Relaxed structures: NaTa0.25Sb0.75O3/PbSnO3 on GdScO3(001)

Each layer is strained to the substrate's lattice, and an alloy is one ordered cell. In a superlattice, the layers' middles were held while the interfaces relaxed.

Bulk PbSnO3, strained in its (001) plane, started from a⁻a⁻c⁺ tilts (PbSnO3), relaxed in r2SCAN:
{"group": "Pnma", "cell": {"a": 5.601, "b": 8.401, "c": 5.601}, "sites": [["O", "4c", 0.0058, 0.25, 0.0475], ["O", "8d", 0.201, 0.0187, 0.7005], ["Pb", "4c", 0.0174, 0.75, 0.5058], ["Sn", "4a", 0, 0, 0]]}

A superlattice of the two layers (11 Na, 72 O, 13 Pb, 8 Sb, 13 Sn and 3 Ta atoms), relaxed in r2SCAN:
120
Lattice="5.601 0 0 0 5.601 0 -0.011 -0.2072 48.3228" pbc="T T T"
O 4.049 1.153 0.123
O 4.442 4.007 0.103
O 0.394 0.05 1.898
Na 5.584 2.674 1.928
O 2.341 2.92 1.94
Na 2.823 5.447 1.925
O 4.029 1.234 3.46
O 4.385 4.034 3.49
Sb 5.598 0.001 3.822
Sb 2.798 2.804 3.815
O 1.22 1.568 4.146
O 1.573 4.379 4.176
Na 2.758 0.138 5.729
O 3.283 2.706 5.723
Na 0.046 2.922 5.722
O 5.169 5.557 5.726
O 1.493 4.296 7.345
O 1.299 1.494 7.357
Ta 5.597 0.001 7.638
Sb 2.796 2.801 7.638
O 4.1 1.306 7.931
O 4.294 4.108 7.919
Na 5.545 2.682 9.548
Na 2.833 5.47 9.547
O 0.419 0.049 9.556
O 2.307 2.893 9.55
O 4.021 1.238 11.107
O 4.364 4.035 11.125
Sb 5.595 0.001 11.457
Sb 2.794 2.801 11.457
O 1.225 1.568 11.789
O 1.568 4.364 11.807
O 5.17 -0.047 13.358
Na 2.756 0.132 13.367
O 3.282 2.71 13.364
Na 0.044 2.92 13.366
O 1.29 1.492 14.986
O 1.488 4.296 15.006
Ta 5.585 0.003 15.276
Sb 2.79 2.797 15.273
O 4.087 1.3 15.562
O 4.287 4.103 15.56
O 0.382 0.084 17.198
Na 5.545 2.689 17.183
O 2.309 2.829 17.186
Na 2.808 5.479 17.167
O 4.324 4.051 18.735
O 3.991 1.221 18.804
Sb 5.57 -0.007 19.102
Sb 2.779 2.8 19.096
O 1.534 4.353 19.33
O 1.187 1.579 19.439
O 3.167 2.835 21.015
O 5.275 5.446 21.026
Pb 2.76 0.082 21.17
Na 5.583 2.92 21.151
O 1.125 1.665 22.851
O 1.663 4.477 23.025
Sn 5.581 0.006 23.119
Sn 2.794 2.802 23.11
O 3.903 1.119 23.243
O 4.438 3.953 23.323
Pb 2.75 -0.003 25.21
O 0.212 0.089 25.21
Pb 0.033 2.742 25.208
O 2.564 2.678 25.209
O 4.485 1.65 27.238
O 3.912 4.438 27.193
Sn -0.003 -0.04 27.308
Sn 2.787 2.754 27.306
O 1.095 3.864 27.366
O 1.686 1.064 27.453
Pb 2.851 -0.092 29.415
O 5.402 -0.116 29.411
O 2.984 2.8 29.409
Pb 5.535 2.764 29.399
O 1.095 1.615 31.428
O 1.684 4.415 31.428
Sn 5.59 -0.079 31.512
Sn 2.789 2.722 31.512
O 3.895 1.028 31.595
O 4.484 3.829 31.595
O 0.183 -0.095 33.613
Pb 2.73 -0.095 33.613
Pb 0.048 2.706 33.613
O 2.596 2.706 33.613
O 4.484 1.583 35.631
O 3.895 4.383 35.631
Sn 5.59 -0.111 35.714
Sn 2.789 2.69 35.714
O 1.684 0.996 35.798
O 1.095 3.797 35.798
Pb 2.849 -0.127 37.816
O 5.396 -0.127 37.816
O 2.983 2.674 37.816
Pb 5.531 2.674 37.816
O 1.096 1.551 39.841
O 1.688 4.351 39.828
Sn -0.007 -0.144 39.919
Sn 2.791 2.656 39.918
O 3.902 0.967 40.013
O 4.484 3.767 40.006
Pb 2.738 -0.178 42.018
Pb 0.05 2.646 42.012
O 2.594 2.67 42.023
O 0.198 5.419 42.022
O 4.494 1.512 44
O 3.902 4.316 44.023
Sn 5.588 -0.178 44.126
Sn 2.806 2.622 44.122
O 1.682 0.934 44.229
O 1.115 3.741 44.246
Pb 2.821 -0.156 46.211
O 3.052 2.543 46.208
Pb 5.567 2.625 46.218
O 5.378 5.39 46.237
O 1.21 1.307 48.031
O 1.54 4.164 48.011
Sn 2.795 2.572 48.301
Ta 0.009 5.372 48.31
